Relaxed point defects in PtSn2 (Fm-3m)

Each is one defect in a periodic cell, named by the atoms that it adds and removes. Nearby atoms may have rearranged, and its site needn't be the most stable one. Unless it was free, the lattice is the bulk crystal's, which may come from another functional.

One Pt vacancy (Pt15Sn32), relaxed in LDA:
47
Lattice="-6.406 6.406 -6.406 6.406 6.406 -6.406 6.406 -6.406 -6.406" pbc="T T T"
Sn 4.807 4.807 -14.432
Pt 3.229 3.229 -12.812
Sn 1.549 1.549 -11.263
Sn 4.786 1.6 -11.213
Sn 8.026 1.6 -11.213
Sn 1.6 4.786 -11.213
Sn 4.807 4.807 -11.192
Sn 1.6 8.026 -11.213
Pt 3.229 0 -9.583
Pt 9.583 0 -9.583
Pt 0 3.229 -9.583
Pt 6.406 3.177 -9.635
Pt 3.177 6.406 -9.635
Pt 0 9.583 -9.583
Sn 1.6 -1.6 -8.026
Sn 4.807 -1.62 -8.006
Sn 8.006 -1.62 -8.006
Sn -1.6 1.6 -8.026
Sn 1.6 1.6 -8.026
Sn 4.807 1.62 -8.006
Sn 8.006 1.62 -8.006
Sn -1.62 4.807 -8.006
Sn 1.62 4.807 -8.006
Sn 4.857 4.857 -7.955
Sn -1.62 8.006 -8.006
Sn 1.62 8.006 -8.006
Pt 3.177 -3.177 -6.406
Pt 0 0 -6.406
Pt 6.406 0 -6.406
Pt -3.177 3.177 -6.406
Pt 3.177 3.177 -6.406
Pt 0 6.406 -6.406
Sn 4.857 -4.857 -4.857
Sn -4.857 4.857 -4.857
Sn 4.857 4.857 -4.857
Sn 1.6 -1.6 -4.786
Sn 4.807 -1.62 -4.807
Sn -1.6 1.6 -4.786
Sn 1.6 1.6 -4.786
Sn 4.807 1.62 -4.807
Sn -1.62 4.807 -4.807
Sn 1.62 4.807 -4.807
Pt 3.229 0 -3.229
Pt 0 3.229 -3.229
Sn 1.549 -1.549 -1.549
Sn -1.549 1.549 -1.549
Sn 1.549 1.549 -1.549

One Sn vacancy (Pt16Sn31), relaxed in LDA:
47
Lattice="-6.406 6.406 -6.406 6.406 6.406 -6.406 6.406 -6.406 -6.406" pbc="T T T"
Sn 4.868 4.868 -14.477
Sn 4.821 1.637 -14.43
Sn 1.637 4.821 -14.43
Sn 1.602 1.602 -14.2
Pt 3.293 3.293 -12.902
Pt 6.381 0.043 -12.769
Pt 9.634 3.16 -12.769
Pt 0.043 6.381 -12.769
Pt 3.16 9.634 -12.769
Sn 4.821 -1.618 -11.175
Sn 1.602 -1.388 -11.211
Sn -1.388 1.602 -11.211
Sn 4.591 1.602 -11.211
Sn 8.008 1.602 -11.211
Sn 1.602 4.591 -11.211
Sn -1.618 4.821 -11.175
Sn 4.821 4.821 -11.246
Sn 1.602 8.008 -11.211
Pt 9.634 0.043 -9.652
Pt 6.381 3.16 -9.652
Pt 3.16 6.381 -9.652
Pt 0.043 9.634 -9.652
Pt 3.293 -0.09 -9.519
Pt -0.09 3.293 -9.519
Sn 1.602 1.602 -8.222
Sn 4.741 4.741 -8.071
Sn 1.637 -1.618 -7.991
Sn -1.618 1.637 -7.991
Sn 4.821 1.566 -7.991
Sn 8.008 1.602 -8.008
Sn 1.566 4.821 -7.991
Sn 7.972 4.788 -8.024
Sn 1.602 8.008 -8.008
Sn 4.788 7.972 -8.024
Sn 4.868 -1.665 -7.944
Sn -1.665 4.868 -7.944
Pt 6.316 6.316 -6.496
Pt 0.043 0.043 -6.431
Pt 3.16 3.16 -6.431
Sn 1.602 -1.602 -4.805
Sn -1.602 1.602 -4.805
Sn 1.602 1.602 -4.805
Sn 4.805 1.602 -4.805
Sn 1.602 4.805 -4.805
Sn 4.788 4.788 -4.84
Pt 3.16 0.043 -3.178
Pt 0.043 3.16 -3.178
